Relaxed structures: In0.1875Al0.8125As/In0.3125Ga0.6875As0.8125P0.1875 on GaAs(001)

Each layer is strained to the substrate's lattice, and an alloy is one quasirandom cell.

A superlattice of the two layers (Al20As44Ga15In13P4), relaxed in r2SCAN:
96
Lattice="7.9917 0 0 0 7.9917 0 0 0 35.0067" pbc="T T T"
Al 3.978 3.974 0.743
Al 3.975 0.022 0.752
Al 0.013 4.023 0.762
In 0.011 7.963 0.819
As 2.015 4.017 2.199
As 5.972 3.997 2.165
As 5.861 0.004 2.273
As 2.124 7.981 2.308
Al 2.046 2.025 3.641
Al 5.941 2.023 3.634
Al 5.928 5.974 3.63
Al 2.055 5.975 3.668
As 7.987 2.003 4.936
As 7.979 5.994 4.933
As 3.995 2.013 5.141
As 4.002 5.984 5.158
Al 3.996 0.005 6.578
In 7.986 0.001 6.569
Al 3.996 3.995 6.572
In 7.986 3.999 6.572
As 2.091 0.001 8.106
As 5.895 0.002 8.11
As 2.105 3.998 8.082
As 5.882 3.997 8.086
Al 2.042 2.014 9.495
Al 5.947 2.014 9.496
Al 2.042 5.98 9.498
Al 5.946 5.98 9.498
As 7.989 2.107 10.827
As 7.99 5.887 10.834
As 3.996 2 10.97
As 3.995 5.993 10.975
In 7.987 0.005 12.34
Al 3.999 0.004 12.379
Al 3.998 3.994 12.386
Al 7.988 3.993 12.376
As 2.007 3.986 13.805
As 5.982 3.993 13.819
As 2.088 0.01 13.86
As 5.903 0.003 13.875
Al 2.024 5.991 15.22
Al 2.031 2 15.258
Al 5.961 2.001 15.264
Al 5.965 5.991 15.255
As 0.003 1.999 16.594
As 0.016 5.993 16.569
As 3.993 1.924 16.726
As 3.975 6.063 16.679
In 0.031 4.007 18.221
In 0.026 7.981 18.22
Ga 3.977 7.966 18.217
In 3.979 4.016 18.252
As 5.903 7.904 19.706
As 2.094 0.001 19.792
As 6.009 4.09 19.816
As 1.998 3.994 19.899
Ga 2.011 6.015 21.25
Ga 5.985 6.022 21.249
Ga 2.055 1.978 21.255
In 5.953 1.974 21.271
As 0.114 1.985 22.717
P 3.89 1.995 22.713
As 0.004 6.012 22.676
As 3.995 5.997 22.673
Ga 3.958 0.047 24.039
Ga 3.961 3.948 24.042
Ga 0.039 0.004 24.11
Ga 0.04 3.993 24.113
As 5.971 0.091 25.407
As 5.96 3.9 25.438
As 2.025 7.984 25.522
As 2.042 4.003 25.551
Ga 2.055 1.976 26.948
Ga 5.927 1.973 26.934
Ga 2.068 6.014 26.948
In 5.928 6.01 26.946
P 3.991 1.893 28.343
As 7.985 1.991 28.267
As 0.109 5.99 28.347
P 3.884 6.096 28.424
Ga 3.947 0.006 29.829
In 3.957 3.98 29.793
In 0.035 0.018 29.936
In 0.051 3.968 29.932
As 5.865 7.911 31.344
As 5.95 4.073 31.411
As 2.118 0.036 31.479
As 2.061 3.959 31.545
In 5.915 1.984 32.911
Ga 2.046 6 32.87
Ga 5.941 6.001 32.855
Ga 2.092 1.991 32.965
As 7.985 5.927 34.219
As 0.088 2.07 34.334
As 3.996 5.999 34.35
P 3.915 1.992 34.456
